Relaxed structures from a DFT study of interstitial C at the coincidence interface of Pnma NiSi(010) with two sheets of graphene

They can include metastable forms and reference structures, such as a clean host or a free molecule. Learned potentials proposed many of the starting structures, and made any amorphous part.

A periodic cell (C85Ni65Si65), relaxed in r2SCAN+rVV10 with the first 58 atoms held:
215
Lattice="5.0979 5.5565 0 -10.1958 11.1131 0 0.3987 -1.5391 21.9629" pbc="T T T"
C 0.135 -0.316 16.065
C -0.919 0.656 16.063
C 1.834 1.535 16.065
C -0.594 2.065 16.065
C 0.781 2.507 16.068
C -3.021 2.595 16.069
C -1.647 3.036 16.068
C 3.533 3.387 16.069
C 1.106 3.917 16.067
C -1.322 4.446 16.077
C 2.48 4.359 16.07
C 0.053 4.889 16.073
C -3.749 4.976 16.093
C -2.375 5.417 16.093
C 2.805 5.77 16.07
C -4.802 5.947 16.101
C 0.378 6.3 16.075
C 1.752 6.742 16.068
C -2.049 6.828 16.102
C -0.675 7.27 16.094
C -4.477 7.357 16.11
C -3.103 7.799 16.105
C -6.905 7.886 16.104
C -5.531 8.328 16.111
C -0.35 8.68 16.095
C -7.959 8.858 16.09
C 1.024 9.122 16.084
C -2.778 9.209 16.11
C -5.206 9.739 16.106
C -1.403 9.651 16.106
C -3.831 10.181 16.111
C -7.634 10.268 16.077
C -6.26 10.71 16.086
C -1.078 11.061 16.106
C -8.687 11.239 16.065
C -3.506 11.59 16.111
C -2.132 12.033 16.112
C -5.935 12.12 16.08
C -4.56 12.562 16.097
C -6.988 13.09 16.068
C -4.235 13.972 16.084
C -5.289 14.943 16.072
Si -0.189 -0.457 19.531
Si -2.741 3.088 19.543
Si 2.358 3.109 19.535
Si -5.304 5.098 19.546
Si -0.199 5.089 19.543
Si -2.754 8.647 19.548
Si -7.851 8.66 19.534
Si -5.306 10.656 19.54
Ni 0.627 1.664 19.604
Ni -1.927 6.532 19.612
Ni 3.173 6.527 19.611
Ni -4.482 7.213 19.619
Ni 0.625 7.204 19.621
Ni -7.029 12.102 19.615
Ni -1.935 12.096 19.614
Ni -4.481 12.772 19.607
Si -3.17 4.698 0.845
Si -5.724 6.561 0.837
Si -0.62 6.553 0.848
Si -8.275 10.276 0.85
Si -3.178 10.252 0.835
Si -5.729 12.132 0.837
Si -0.614 1.013 0.853
Ni -2.3 2.509 0.881
Ni 0.25 3.206 0.881
Si 1.93 4.713 0.853
Ni -7.407 8.075 0.875
Ni -2.304 8.059 0.875
Ni 0.248 8.747 0.873
Ni -4.858 8.753 0.865
Ni -7.405 13.636 0.882
Ni -4.854 14.324 0.874
Si 1.196 1.943 2.541
Si -1.346 3.785 2.527
Ni -4.769 5.282 2.512
Ni 0.335 5.289 2.533
Ni -2.217 5.962 2.524
Ni 2.888 5.977 2.533
Si -3.912 7.459 2.502
Si 1.193 7.468 2.521
Si -1.357 9.337 2.514
Si -6.458 9.366 2.507
Ni -9.863 10.868 2.533
Ni -4.771 10.86 2.504
Ni -7.317 11.549 2.525
Ni -2.227 11.527 2.501
Si -3.911 13.042 2.512
Si -6.454 14.913 2.529
Ni -7.41 8.087 4.143
Si -3.189 10.233 4.144
Si -0.611 1.018 4.207
Ni -2.303 2.51 4.167
Ni 0.247 3.205 4.213
Si -3.175 4.685 4.182
Si 1.931 4.718 4.21
Si -0.629 6.544 4.203
Si -5.736 6.558 4.158
Ni -2.325 8.046 4.152
Ni -4.866 8.743 4.151
Ni 0.237 8.735 4.17
Si -8.269 10.29 4.197
Si -5.713 12.146 4.173
Ni -7.4 13.652 4.203
Ni -4.852 14.333 4.167
Ni -4.796 5.261 5.808
Ni -2.25 5.951 5.84
Si -3.947 7.458 5.843
Si -1.393 9.312 5.821
Si -6.424 9.383 5.794
Ni -4.762 10.874 5.829
Ni -2.261 11.516 5.762
Ni -7.293 11.579 5.844
Si -3.902 13.079 5.847
Si 1.216 1.978 5.917
Si -1.368 3.771 5.882
Si 3.779 3.799 5.884
Ni 0.327 5.278 5.87
Ni 2.88 5.99 5.857
Si 1.208 7.501 5.859
Ni -9.854 10.884 5.865
Si -5.884 6.474 7.403
Ni -7.395 8.146 7.377
Si -3.176 10.198 7.446
Si -0.643 1.037 7.547
Ni -2.356 2.567 7.515
Si -0.624 6.59 7.463
Ni -2.378 8.028 7.461
Ni 0.18 8.758 7.468
Si -8.219 10.285 7.509
Si -5.659 12.152 7.516
Ni -4.801 14.347 7.526
Ni 2.845 2.555 7.559
Ni 0.245 3.208 7.605
Si -3.234 4.746 7.579
Si 1.924 4.738 7.569
Ni -4.879 8.696 7.552
Ni 0.434 -0.228 9.05
Ni -5.023 5.204 9.009
Si 3.718 4.054 9.14
Ni 0.321 5.352 9.063
Ni -2.151 6.072 9.079
Ni 2.867 6.09 9.107
Si -4.007 7.261 9.137
Ni -4.595 10.935 9.093
Ni -7.244 11.539 9.077
Si 1.224 1.87 9.152
Si -6.413 9.499 9.203
Si -1.413 3.869 9.257
Si -3.46 13.02 9.282
Si 0.969 7.522 9.391
Si -1.216 8.58 9.411
Ni -6.277 7.312 9.496
Si -2.211 10.811 9.577
Ni -5.603 13.227 9.597
C -2.39 2.383 9.653
C 0.149 -0.339 12.69
C 0.473 1.071 12.696
C 1.848 1.513 12.692
C -1.954 1.6 12.73
C -0.579 2.042 12.714
C 2.172 2.924 12.691
C 3.546 3.368 12.686
C -0.255 3.451 12.715
C 1.12 3.895 12.703
C -1.308 4.424 12.736
C 3.872 4.777 12.697
C 1.445 5.305 12.716
C 2.82 5.748 12.715
C -0.983 5.834 12.745
C 0.392 6.276 12.738
C -6.565 9.274 12.736
C -5.19 9.716 12.745
C -8.993 9.803 12.696
C -7.618 10.245 12.708
C -4.866 11.126 12.732
C -7.295 11.655 12.694
C -5.919 12.096 12.695
C -3.167 12.978 12.743
C -5.595 13.508 12.679
C -4.218 13.951 12.706
C -2.682 3.981 12.752
C -3.733 4.953 12.76
C -3.409 6.362 12.766
C -2.035 6.804 12.763
C -5.836 6.892 12.77
C -4.461 7.334 12.77
C 0.718 7.686 12.757
C -6.889 7.864 12.753
C 2.093 8.128 12.753
C -1.711 8.215 12.775
C -4.137 8.744 12.766
C -0.335 8.658 12.773
C -2.763 9.186 12.779
C -0.011 10.068 12.771
C -2.439 10.597 12.775
C -1.062 11.039 12.78
C -3.492 11.569 12.758
Si 1.61 0.404 21.149
Si -0.929 2.231 21.148
Si -3.483 5.943 21.143
Si -6.044 7.803 21.147
Si -0.937 7.792 21.149
Si -3.49 11.511 21.145
Ni -4.373 3.761 21.15
Ni 0.729 3.761 21.155
Ni -1.821 4.418 21.158
Ni 3.284 4.427 21.162
Si 1.617 5.941 21.15
Ni -9.47 9.331 21.156
Ni -4.381 9.327 21.151
Ni -6.926 9.988 21.155
Ni -1.828 9.981 21.157
Si -6.033 13.359 21.15

A periodic cell (C85Ni65Si65), relaxed in r2SCAN+rVV10 with the first 58 atoms held:
215
Lattice="5.0979 5.5565 0 -10.1958 11.1131 0 0.3987 -1.5391 21.9629" pbc="T T T"
C 0.135 -0.316 16.065
C -0.919 0.656 16.063
C 1.834 1.535 16.065
C -0.594 2.065 16.065
C 0.781 2.507 16.068
C -3.021 2.595 16.069
C -1.647 3.036 16.068
C 3.533 3.387 16.069
C 1.106 3.917 16.067
C -1.322 4.446 16.077
C 2.48 4.359 16.07
C 0.053 4.889 16.073
C -3.749 4.976 16.093
C -2.375 5.417 16.093
C 2.805 5.77 16.07
C -4.802 5.947 16.101
C 0.378 6.3 16.075
C 1.752 6.742 16.068
C -2.049 6.828 16.102
C -0.675 7.27 16.094
C -4.477 7.357 16.11
C -3.103 7.799 16.105
C -6.905 7.886 16.104
C -5.531 8.328 16.111
C -0.35 8.68 16.095
C -7.959 8.858 16.09
C 1.024 9.122 16.084
C -2.778 9.209 16.11
C -5.206 9.739 16.106
C -1.403 9.651 16.106
C -3.831 10.181 16.111
C -7.634 10.268 16.077
C -6.26 10.71 16.086
C -1.078 11.061 16.106
C -8.687 11.239 16.065
C -3.506 11.59 16.111
C -2.132 12.033 16.112
C -5.935 12.12 16.08
C -4.56 12.562 16.097
C -6.988 13.09 16.068
C -4.235 13.972 16.084
C -5.289 14.943 16.072
Si -0.189 -0.457 19.531
Si -2.741 3.088 19.543
Si 2.358 3.109 19.535
Si -5.304 5.098 19.546
Si -0.199 5.089 19.543
Si -2.754 8.647 19.548
Si -7.851 8.66 19.534
Si -5.306 10.656 19.54
Ni 0.627 1.664 19.604
Ni -1.927 6.532 19.612
Ni 3.173 6.527 19.611
Ni -4.482 7.213 19.619
Ni 0.625 7.204 19.621
Ni -7.029 12.102 19.615
Ni -1.935 12.096 19.614
Ni -4.481 12.772 19.607
Si -3.162 4.697 0.848
Si -5.728 6.565 0.83
Si -8.277 10.278 0.848
Si -3.174 10.252 0.833
Si -5.731 12.137 0.835
Si -0.615 1.013 0.855
Ni -2.298 2.51 0.879
Ni 0.25 3.208 0.887
Si 1.926 4.721 0.857
Si -0.618 6.549 0.852
Ni -7.407 8.076 0.868
Ni -2.302 8.058 0.865
Ni 0.252 8.746 0.871
Ni -4.855 8.754 0.869
Ni -7.406 13.641 0.885
Ni -4.856 14.327 0.87
Si 1.193 1.944 2.543
Si -1.347 3.781 2.539
Ni -4.773 5.281 2.495
Ni 0.336 5.292 2.545
Ni -2.213 5.964 2.53
Ni 2.889 5.984 2.541
Si -3.904 7.457 2.498
Si 1.2 7.473 2.521
Si -1.363 9.335 2.508
Si -6.464 9.366 2.502
Ni -9.862 10.872 2.536
Ni -4.772 10.861 2.498
Ni -7.317 11.55 2.523
Ni -2.226 11.526 2.499
Si -3.908 13.043 2.505
Si -6.451 14.923 2.527
Ni -7.411 8.079 4.143
Ni -4.868 8.745 4.129
Si -3.185 10.239 4.145
Si -0.62 1.025 4.211
Ni -2.31 2.518 4.203
Ni 0.25 3.212 4.215
Si -3.182 4.69 4.17
Si 1.935 4.73 4.222
Si -5.737 6.552 4.15
Si -0.622 6.562 4.202
Ni -2.324 8.054 4.165
Ni 0.234 8.745 4.15
Si -8.262 10.276 4.187
Si -5.706 12.148 4.165
Ni -7.393 13.655 4.19
Ni -4.849 14.33 4.165
Ni -4.795 5.261 5.799
Ni -2.258 5.966 5.82
Si -3.982 7.461 5.822
Si -1.371 9.305 5.829
Si -6.416 9.365 5.798
Ni -9.855 10.878 5.848
Ni -4.757 10.867 5.811
Ni -2.243 11.505 5.781
Ni -7.29 11.564 5.821
Si -3.891 13.062 5.846
Si 1.229 1.961 5.886
Si -1.364 3.798 5.886
Si 3.789 3.791 5.881
Ni 0.326 5.306 5.868
Ni 2.877 6.007 5.889
Si 1.189 7.527 5.885
Si -5.842 6.455 7.442
Ni -2.412 8.022 7.41
Ni -7.384 8.125 7.387
Si -0.606 1.059 7.525
Ni 2.836 2.539 7.547
Si 1.941 4.698 7.531
Si -0.66 6.599 7.49
Ni 0.166 8.77 7.497
Si -3.184 10.195 7.453
Si -8.231 10.269 7.484
Si -5.682 12.139 7.487
Ni -4.8 14.321 7.521
Ni -2.304 2.59 7.569
Ni 0.268 3.208 7.557
Si -3.265 4.786 7.577
Ni -4.885 8.693 7.555
Ni 0.419 -0.226 9.026
Ni 0.374 5.366 9.009
Ni 2.901 6.049 9.014
Si -1.375 3.982 9.099
Ni -4.971 5.201 9.131
Ni -2.202 6.12 9.105
Ni -4.673 10.917 9.069
Ni -7.263 11.51 9.062
Si 1.23 1.868 9.17
Si 3.718 4.017 9.171
Si -4.062 7.3 9.213
Si 1.216 7.488 9.233
Si -6.449 9.458 9.192
Si -3.509 12.988 9.262
Ni -6.348 7.268 9.528
Si -1.614 8.535 9.517
C 0.167 8.906 9.632
Si -2.326 10.806 9.624
Ni -5.642 13.187 9.587
C 0.119 -0.364 12.679
C 0.442 1.045 12.681
C 1.817 1.488 12.684
C -1.986 1.575 12.691
C -0.61 2.017 12.685
C 2.141 2.898 12.681
C 3.515 3.341 12.679
C -0.286 3.427 12.695
C 1.088 3.87 12.686
C -2.714 3.956 12.737
C -1.339 4.398 12.723
C 3.841 4.751 12.681
C 1.413 5.279 12.694
C 2.788 5.722 12.685
C -1.014 5.807 12.741
C 0.36 6.251 12.725
C 0.685 7.66 12.747
C 2.059 8.103 12.722
C -6.596 9.249 12.745
C -9.024 9.777 12.696
C -7.649 10.219 12.71
C -4.897 11.1 12.746
C -7.326 11.629 12.695
C -5.95 12.07 12.702
C -5.626 13.482 12.683
C -4.249 13.925 12.711
C -3.766 4.927 12.771
C -3.441 6.336 12.781
C -2.066 6.778 12.772
C -5.867 6.866 12.791
C -4.492 7.308 12.792
C -6.92 7.838 12.766
C -1.741 8.189 12.793
C -0.366 8.632 12.787
C -4.169 8.718 12.789
C -2.795 9.16 12.806
C -5.221 9.69 12.761
C -0.042 10.041 12.793
C -2.47 10.571 12.804
C -1.093 11.013 12.807
C -3.523 11.543 12.777
C -3.198 12.952 12.756
Si -0.927 2.231 21.148
Si -3.484 5.941 21.142
Si 1.618 5.941 21.149
Si -6.042 7.804 21.145
Si -0.934 7.794 21.146
Si -3.491 11.511 21.144
Si -6.035 13.361 21.149
Si 1.609 0.407 21.152
Ni -4.369 3.76 21.154
Ni 0.73 3.762 21.155
Ni -1.819 4.417 21.158
Ni 3.285 4.428 21.16
Ni -9.471 9.333 21.156
Ni -4.38 9.328 21.157
Ni -6.928 9.989 21.153
Ni -1.829 9.981 21.151

A periodic cell (C85Ni65Si65), relaxed in r2SCAN+rVV10 with the first 58 atoms held:
215
Lattice="5.0979 5.5565 0 -10.1958 11.1131 0 0.3987 -1.5391 21.9629" pbc="T T T"
C 0.135 -0.316 16.065
C -0.919 0.656 16.063
C 1.834 1.535 16.065
C -0.594 2.065 16.065
C 0.781 2.507 16.068
C -3.021 2.595 16.069
C -1.647 3.036 16.068
C 3.533 3.387 16.069
C 1.106 3.917 16.067
C -1.322 4.446 16.077
C 2.48 4.359 16.07
C 0.053 4.889 16.073
C -3.749 4.976 16.093
C -2.375 5.417 16.093
C 2.805 5.77 16.07
C -4.802 5.947 16.101
C 0.378 6.3 16.075
C 1.752 6.742 16.068
C -2.049 6.828 16.102
C -0.675 7.27 16.094
C -4.477 7.357 16.11
C -3.103 7.799 16.105
C -6.905 7.886 16.104
C -5.531 8.328 16.111
C -0.35 8.68 16.095
C -7.959 8.858 16.09
C 1.024 9.122 16.084
C -2.778 9.209 16.11
C -5.206 9.739 16.106
C -1.403 9.651 16.106
C -3.831 10.181 16.111
C -7.634 10.268 16.077
C -6.26 10.71 16.086
C -1.078 11.061 16.106
C -8.687 11.239 16.065
C -3.506 11.59 16.111
C -2.132 12.033 16.112
C -5.935 12.12 16.08
C -4.56 12.562 16.097
C -6.988 13.09 16.068
C -4.235 13.972 16.084
C -5.289 14.943 16.072
Si -0.189 -0.457 19.531
Si -2.741 3.088 19.543
Si 2.358 3.109 19.535
Si -5.304 5.098 19.546
Si -0.199 5.089 19.543
Si -2.754 8.647 19.548
Si -7.851 8.66 19.534
Si -5.306 10.656 19.54
Ni 0.627 1.664 19.604
Ni -1.927 6.532 19.612
Ni 3.173 6.527 19.611
Ni -4.482 7.213 19.619
Ni 0.625 7.204 19.621
Ni -7.029 12.102 19.615
Ni -1.935 12.096 19.614
Ni -4.481 12.772 19.607
Si -0.615 1.013 0.849
Si -3.171 4.694 0.843
Si -5.725 6.557 0.84
Si -0.619 6.551 0.848
Si -8.27 10.269 0.844
Si -3.169 10.256 0.839
Si -5.72 12.13 0.835
Ni -2.305 2.508 0.885
Ni 0.248 3.205 0.881
Si 1.924 4.711 0.85
Ni -7.4 8.071 0.879
Ni -2.303 8.059 0.866
Ni 0.248 8.746 0.87
Ni -4.851 8.752 0.862
Ni -7.401 13.633 0.875
Ni -4.848 14.319 0.868
Si 1.198 1.933 2.529
Si -1.351 3.785 2.529
Ni -4.77 5.28 2.514
Ni 0.33 5.29 2.537
Ni -2.222 5.961 2.514
Ni 2.884 5.978 2.524
Si -3.91 7.462 2.501
Si 1.185 7.473 2.53
Si -1.353 9.33 2.514
Si -6.444 9.361 2.509
Ni -9.857 10.862 2.52
Ni -4.761 10.855 2.503
Ni -7.308 11.544 2.511
Ni -2.216 11.522 2.524
Si -3.899 13.038 2.509
Si -6.447 14.916 2.514
Ni -7.395 8.084 4.144
Si -0.614 1.01 4.19
Ni -2.307 2.505 4.17
Ni 0.247 3.195 4.199
Si -3.186 4.692 4.183
Si 1.939 4.702 4.19
Si -0.646 6.547 4.191
Si -5.709 6.558 4.178
Ni -2.328 8.047 4.153
Ni -4.853 8.736 4.166
Ni 0.226 8.738 4.192
Si -3.182 10.225 4.154
Si -8.254 10.28 4.18
Si -5.699 12.143 4.163
Ni -7.389 13.643 4.171
Ni -4.844 14.329 4.155
Ni -4.793 5.261 5.843
Ni 0.32 5.27 5.83
Ni -2.244 5.949 5.842
Ni 2.884 5.972 5.841
Si 1.197 7.458 5.834
Si -6.409 9.389 5.792
Ni -9.849 10.864 5.833
Ni -4.752 10.88 5.832
Ni -2.249 11.518 5.755
Ni -7.277 11.574 5.828
Si -3.892 13.083 5.846
Si 1.232 1.939 5.861
Si -1.387 3.769 5.867
Si 3.788 3.777 5.867
Si -3.904 7.482 5.892
Si -1.406 9.293 5.863
Si -5.847 6.542 7.387
Ni -7.396 8.179 7.367
Ni 0.201 8.722 7.433
Si -0.628 1.017 7.51
Ni -2.353 2.509 7.524
Ni 2.832 2.556 7.55
Ni 0.248 3.177 7.489
Si 1.923 4.708 7.51
Si -0.658 6.51 7.512
Si -3.174 10.219 7.451
Si -8.233 10.322 7.509
Si -5.665 12.168 7.509
Ni -4.791 14.357 7.519
Si -3.248 4.698 7.57
Ni -2.357 8.043 7.559
Ni -4.882 8.728 7.571
Ni 0.364 5.231 9.03
Ni 2.878 6.046 9.041
Ni 0.397 -0.215 9.056
Si -1.395 3.832 9.091
Ni -4.997 5.302 9.056
Ni -2.214 5.907 9.102
Ni -4.573 10.989 9.087
Ni -7.275 11.593 9.078
Si 1.169 1.903 9.161
Si 3.685 4.022 9.179
Si 1.097 7.386 9.191
Si -6.405 9.58 9.202
Si -3.453 13.116 9.301
Si -4.006 7.407 9.404
Ni -6.264 7.42 9.463
Si -0.855 8.811 9.518
Si -2.199 10.975 9.542
Ni -5.595 13.228 9.587
C -2.296 7.761 9.678
C 0.165 -0.223 12.687
C 0.489 1.187 12.689
C 1.864 1.629 12.691
C -1.939 1.716 12.7
C -0.564 2.158 12.695
C -2.992 2.688 12.728
C 2.187 3.039 12.688
C 3.562 3.483 12.688
C -0.24 3.568 12.705
C 1.135 4.011 12.696
C -2.667 4.098 12.741
C -1.292 4.54 12.732
C 3.887 4.892 12.688
C 1.459 5.42 12.704
C 2.834 5.863 12.692
C 0.407 6.391 12.735
C -6.55 9.39 12.749
C -8.978 9.918 12.702
C -7.602 10.361 12.715
C -4.85 11.241 12.744
C -7.28 11.77 12.699
C -5.904 12.212 12.705
C -5.579 13.623 12.691
C -4.203 14.066 12.718
C -3.718 5.069 12.77
C -0.968 5.949 12.752
C -3.393 6.478 12.787
C -2.019 6.92 12.785
C -5.821 7.008 12.792
C -4.446 7.45 12.791
C 0.732 7.801 12.75
C -6.874 7.98 12.77
C -1.696 8.33 12.798
C -0.321 8.773 12.781
C -4.122 8.86 12.785
C -2.748 9.301 12.797
C -5.174 9.832 12.759
C 0.004 10.184 12.786
C -2.423 10.713 12.791
C -1.047 11.156 12.802
C -3.477 11.685 12.772
C -3.152 13.094 12.757
Si 1.61 0.403 21.149
Si -3.484 5.94 21.14
Si 1.618 5.941 21.148
Si -6.041 7.802 21.147
Si -0.936 7.794 21.146
Si -3.486 11.508 21.144
Si -6.033 13.36 21.148
Si -0.93 2.228 21.15
Ni -4.371 3.76 21.152
Ni 0.728 3.76 21.153
Ni -1.821 4.416 21.158
Ni 3.283 4.427 21.164
Ni -9.469 9.33 21.152
Ni -4.377 9.325 21.151
Ni -6.924 9.986 21.155
Ni -1.825 9.98 21.154

A periodic cell (C85Ni65Si65), relaxed in r2SCAN+rVV10 with the first 58 atoms held:
215
Lattice="5.0979 5.5565 0 -10.1958 11.1131 0 0.3987 -1.5391 21.9629" pbc="T T T"
C 0.135 -0.316 16.065
C -0.919 0.656 16.063
C 1.834 1.535 16.065
C -0.594 2.065 16.065
C 0.781 2.507 16.068
C -3.021 2.595 16.069
C -1.647 3.036 16.068
C 3.533 3.387 16.069
C 1.106 3.917 16.067
C -1.322 4.446 16.077
C 2.48 4.359 16.07
C 0.053 4.889 16.073
C -3.749 4.976 16.093
C -2.375 5.417 16.093
C 2.805 5.77 16.07
C -4.802 5.947 16.101
C 0.378 6.3 16.075
C 1.752 6.742 16.068
C -2.049 6.828 16.102
C -0.675 7.27 16.094
C -4.477 7.357 16.11
C -3.103 7.799 16.105
C -6.905 7.886 16.104
C -5.531 8.328 16.111
C -0.35 8.68 16.095
C -7.959 8.858 16.09
C 1.024 9.122 16.084
C -2.778 9.209 16.11
C -5.206 9.739 16.106
C -1.403 9.651 16.106
C -3.831 10.181 16.111
C -7.634 10.268 16.077
C -6.26 10.71 16.086
C -1.078 11.061 16.106
C -8.687 11.239 16.065
C -3.506 11.59 16.111
C -2.132 12.033 16.112
C -5.935 12.12 16.08
C -4.56 12.562 16.097
C -6.988 13.09 16.068
C -4.235 13.972 16.084
C -5.289 14.943 16.072
Si -0.189 -0.457 19.531
Si -2.741 3.088 19.543
Si 2.358 3.109 19.535
Si -5.304 5.098 19.546
Si -0.199 5.089 19.543
Si -2.754 8.647 19.548
Si -7.851 8.66 19.534
Si -5.306 10.656 19.54
Ni 0.627 1.664 19.604
Ni -1.927 6.532 19.612
Ni 3.173 6.527 19.611
Ni -4.482 7.213 19.619
Ni 0.625 7.204 19.621
Ni -7.029 12.102 19.615
Ni -1.935 12.096 19.614
Ni -4.481 12.772 19.607
Si -3.162 4.697 0.846
Si -5.727 6.566 0.837
Si -3.172 10.26 0.841
Si -5.729 12.134 0.84
Si -0.612 1.01 0.858
Ni -2.296 2.51 0.88
Ni 0.253 3.205 0.887
Si 1.932 4.715 0.853
Si -0.616 6.556 0.851
Ni -7.407 8.076 0.875
Ni -2.299 8.065 0.868
Ni 0.253 8.75 0.878
Ni -4.855 8.757 0.869
Si -8.275 10.278 0.851
Ni -7.404 13.636 0.882
Ni -4.852 14.325 0.881
Si 1.201 1.942 2.545
Si -1.344 3.786 2.535
Ni -4.764 5.289 2.507
Ni 0.34 5.292 2.536
Ni -2.213 5.968 2.521
Ni 2.892 5.98 2.535
Si -3.904 7.465 2.499
Si 1.206 7.474 2.524
Si -1.354 9.344 2.513
Si -6.465 9.365 2.511
Ni -9.859 10.867 2.545
Ni -4.772 10.862 2.503
Ni -7.316 11.547 2.53
Ni -2.22 11.533 2.517
Si -3.906 13.044 2.521
Si -6.452 14.913 2.533
Ni -4.862 8.754 4.134
Si -3.185 10.242 4.149
Si -0.62 1.021 4.209
Ni -2.298 2.521 4.195
Ni 0.255 3.204 4.212
Si -3.173 4.705 4.185
Si 1.947 4.717 4.212
Si -5.715 6.57 4.165
Si -0.623 6.565 4.186
Ni -7.406 8.088 4.164
Ni -2.32 8.061 4.158
Ni 0.247 8.752 4.162
Si -8.259 10.286 4.211
Si -5.715 12.14 4.179
Ni -7.396 13.647 4.208
Ni -4.851 14.331 4.175
Ni -4.779 5.288 5.832
Ni 0.339 5.292 5.833
Ni -2.236 5.979 5.833
Si -3.94 7.485 5.845
Si -1.361 9.33 5.815
Si -6.418 9.365 5.819
Ni -9.875 10.87 5.849
Ni -4.763 10.87 5.823
Ni -2.241 11.534 5.761
Si 1.226 1.956 5.904
Si -1.365 3.794 5.887
Si 3.785 3.767 5.907
Ni 2.88 5.989 5.887
Si 1.216 7.508 5.857
Ni -7.287 11.562 5.875
Si -3.91 13.07 5.862
Si -5.863 6.52 7.435
Ni -7.419 8.146 7.419
Ni -2.34 8.061 7.437
Si -3.159 10.223 7.409
Si -0.646 1.049 7.541
Si 1.922 4.69 7.543
Si -0.613 6.592 7.455
Ni -4.894 8.709 7.515
Ni 0.227 8.787 7.458
Si -8.281 10.271 7.485
Ni 2.853 2.522 7.588
Ni -2.333 2.594 7.589
Ni 0.24 3.2 7.551
Si -3.206 4.787 7.579
Si -5.621 12.078 7.585
Ni -4.811 14.292 7.57
Ni -4.944 5.289 9.019
Ni 0.356 5.331 9.028
Ni 2.853 6.045 9.044
Ni -7.314 11.529 9.038
Ni 0.385 -0.213 9.051
Si -1.396 3.97 9.143
Ni -2.123 6.165 9.111
Si 1.187 1.889 9.171
Si 3.709 4.004 9.196
Si 1.093 7.469 9.208
Ni -4.539 10.768 9.183
Si -3.538 12.895 9.25
Si -3.958 7.367 9.259
Si -6.575 9.503 9.336
Si -1.096 8.52 9.411
Ni -6.386 7.296 9.582
Si -2.141 10.741 9.551
C -4.882 8.861 9.675
Ni -5.659 13.151 9.656
C 0.072 -0.38 12.683
C 0.396 1.03 12.685
C 1.771 1.472 12.691
C -0.656 2.002 12.686
C 2.095 2.883 12.682
C 3.469 3.326 12.678
C -0.332 3.411 12.695
C -2.76 3.941 12.723
C 1.042 3.854 12.686
C -1.385 4.383 12.714
C 3.795 4.735 12.681
C -3.812 4.912 12.747
C 1.366 5.264 12.689
C 2.742 5.706 12.683
C -1.06 5.792 12.727
C 0.314 6.235 12.714
C 3.067 7.116 12.689
C 0.639 7.644 12.73
C 2.014 8.087 12.712
C -9.07 9.762 12.701
C -7.696 10.205 12.721
C -7.373 11.614 12.705
C -5.997 12.054 12.705
C -5.672 13.466 12.679
C -4.295 13.909 12.711
C -3.488 6.322 12.762
C -2.112 6.763 12.753
C -5.914 6.851 12.778
C -4.539 7.294 12.783
C -6.967 7.823 12.764
C -1.789 8.174 12.771
C -0.413 8.616 12.76
C -4.215 8.703 12.789
C -2.842 9.144 12.787
C -6.642 9.234 12.757
C -5.268 9.675 12.775
C -0.089 10.026 12.766
C -2.517 10.555 12.782
C -1.141 10.997 12.784
C -4.944 11.084 12.752
C -3.57 11.528 12.768
C -3.245 12.936 12.752
Si -0.927 2.232 21.149
Si -3.484 5.943 21.144
Si -6.042 7.804 21.147
Si -0.934 7.796 21.147
Si -3.491 11.513 21.148
Si 1.609 0.404 21.151
Ni -4.37 3.762 21.157
Ni 0.731 3.762 21.16
Ni -1.819 4.418 21.158
Ni 3.286 4.427 21.157
Si 1.619 5.943 21.15
Ni -9.47 9.331 21.161
Ni -4.379 9.328 21.158
Ni -6.926 9.988 21.152
Ni -1.828 9.982 21.154
Si -6.031 13.358 21.152
